Relaxed structures: R-3 CrBr3(0001) on P63/mmc MoTe2(0001)

1 cell of CrBr3(0001) on 3 of MoTe2(0001), with [11-20] along [1-100]; the film is strained by −2.9% and −2.9% in the plane and +3.2% along its normal. The learned potential PET-MAD placed the film on the substrate, for up to three pairs of terminations. DFT then relaxed up to 6 Å on each side of the interface, with the rest of the substrate held and the rest of the film rigid, and the same atoms of each slab alone.

The interface (18 Br, 6 Cr, 12 Mo and 24 Te atoms), relaxed in r2SCAN+rVV10:
60
Lattice="0 6.1415 0 -5.3187 -3.0708 0 0 0 57.6" pbc="T T F"
Te -3.551 -2.047 6.874
Te -1.778 1.024 6.874
Te -0.005 4.094 6.874
Mo -1.78 -1.023 8.664
Mo -3.553 2.048 8.664
Mo -0.007 2.048 8.664
Te -3.552 -2.047 10.458
Te -1.779 1.024 10.458
Te -0.006 4.094 10.458
Te -1.773 -1.024 13.935
Te -3.546 2.047 13.935
Te 0 2.047 13.935
Mo -3.546 -2.047 15.731
Mo -1.773 1.024 15.731
Mo 0 4.094 15.731
Te -1.773 -1.024 17.526
Te -3.546 2.047 17.526
Te 0 2.047 17.526
Te -3.546 -2.047 21.055
Te -1.773 1.024 21.055
Te 0 4.094 21.055
Mo -1.773 -1.024 22.851
Mo -3.546 2.047 22.851
Mo 0 2.047 22.851
Te -3.546 -2.047 24.646
Te -1.773 1.024 24.646
Te 0 4.094 24.646
Te -5.313 -1.024 28.115
Te -3.541 2.046 28.114
Te -1.767 5.117 28.115
Mo -5.312 1.024 29.907
Mo -1.769 1.024 29.907
Mo -3.541 4.093 29.907
Te -5.313 -1.024 31.697
Te -3.54 2.046 31.703
Te -1.767 5.117 31.697
Br -3.548 -1.976 35.155
Br -1.711 0.979 35.156
Br -0.071 4.05 35.155
Cr -0.003 2.041 36.619
Cr -1.776 5.112 36.622
Br -3.551 -0.084 38.084
Br -0.07 0.035 38.084
Br -1.708 3.102 38.083
Br -1.876 0.966 41.39
Br -5.317 1.13 41.39
Br -3.454 4.028 41.39
Cr -3.549 2.041 42.875
Cr -1.776 5.112 42.866
Br -3.449 0.046 44.35
Br -1.871 3.125 44.35
Br -0.008 6.023 44.35
Br -3.648 -2.105 47.707
Br -5.227 0.957 47.707
Br -1.771 1.13 47.707
Cr -3.549 2.041 49.183
Cr -0.003 2.041 49.191
Br -3.644 0.054 50.667
Br -1.781 2.953 50.667
Br -5.222 3.117 50.667

The strained slab of R-3 CrBr3(0001) alone (18 Br and 6 Cr atoms), relaxed in r2SCAN+rVV10:
24
Lattice="0 6.1415 0 -5.3187 -3.0708 0 0 0 28.8" pbc="T T F"
Br -3.546 -1.967 6.62
Br -1.7 0.97 6.619
Br -0.081 4.046 6.619
Cr -0.003 2.041 8.086
Cr -1.776 5.111 8.091
Br -3.553 -0.095 9.56
Br -0.078 0.041 9.559
Br -1.698 3.105 9.559
Br -1.877 0.965 12.92
Br -5.318 1.13 12.92
Br -3.455 4.028 12.92
Cr -3.55 2.041 14.404
Cr -1.777 5.112 14.396
Br -3.45 0.046 15.88
Br -1.872 3.125 15.88
Br -0.009 6.023 15.88
Br -3.649 -2.105 19.236
Br -5.228 0.957 19.236
Br -1.772 1.13 19.236
Cr -3.55 2.041 20.712
Cr -0.004 2.041 20.721
Br -3.645 0.054 22.197
Br -1.782 2.952 22.197
Br -5.223 3.117 22.197
